Monoclinic Li4BaSrO4 from first principles

Li4BaSrO4 was built from Na2SrO2 (P-3m1; itself a constructed crystal) by replacing Na by Li, then replacing 50% of the Sr by Ba in an ordered pattern.

We optimised the atoms and lattice with plane-wave PBEsol in VASP, keeping the symmetry. We then ran the hybrid HSE06 (VASP) on the result.

Computing times, on virtual CPUs of a shared Intel Xeon server
Method | k-points | One run
PBEsol (VASP) | 7×7×7 | not given
r2SCAN (Quantum ESPRESSO) | 7×7×7 | 8.3 min on 16 CPUs
HSE06 (VASP) | 4×4×4 | not given
DD-PBE0 (VASP) | 4×4×4 | not given
RPA@r2SCAN (VASP) | n/a | not given
One run is the wall time to compute the 10-atom cell from scratch, at fixed geometry with those k-points, plus any analysis of its bands, orbitals and charges, which differs between methods. One run of DD-PBE0 (VASP) leaves out the run for its permittivity. The RPA's time for a cell covers about twenty starts of its program, on the primitive cell and several k-meshes, which count as one run.

A machine-learned potential finds that this structure, once disturbed, distorts and gains at least 14 meV per atom. Relaxed with PBEsol (Quantum ESPRESSO) in place of PBEsol (VASP), this cell has proportions that differ by 6%, so its geometry is uncertain.

The crystal is monoclinic (C2/m). Its primitive cell in JSON:
{"lattice_angstrom": [[-3.5377, 0.0, 0.0], [0.0, 6.2736, -0.0406], [-1.7688, -3.0996, -5.7158]], "species": ["O", "O", "O", "O", "Li", "Li", "Li", "Li", "Ba", "Sr"], "fractional": [[0.3644, 0.9496, 0.2712], [0.8634, 0.474, 0.2732], [0.6356, 0.0504, 0.7288], [0.1366, 0.526, 0.7268], [0.1988, 0.1379, 0.6025], [0.6981, 0.6228, 0.6038], [0.8012, 0.8621, 0.3975], [0.3019, 0.3772, 0.3962], [0.0, 0.0, 0.0], [0.5, 0.5, 0.0]]}

Property | Method and value
Band gap (eV) | PBEsol gives 3.39, HSE06 gives 4.92
Formation energy (eV/atom) | PBEsol gives −2.137
Volume per atom (Å³) | PBEsol gives 12.73
Bulk modulus (GPa) | PBEsol gives 63

In PBEsol the valence edge is mainly O p; the conduction edge is mainly Ba d and Sr d. In Quantum ESPRESSO, PBEsol gives a volume per atom of 13.00 Å³. MS1 in the program VASP has no result, as its relaxation didn't settle in 14 steps. The machine-learned potential MACE-MPA-0 has no result, as it relaxes the crystal to another structure.

At 0 K, PBEsol finds it unstable, with imaginary vibration at the zone centre (down to 37i cm⁻¹). The RPA's numerical error is about 5 meV per atom in a crystal with a clear gap and 15 in one without, or at times three times that, so it doesn't resolve smaller differences. In RPA@r2SCAN (VASP), at the PBEsol geometry and so with some strain energy, this crystal's formation energy from the elements is −2.278 eV/atom.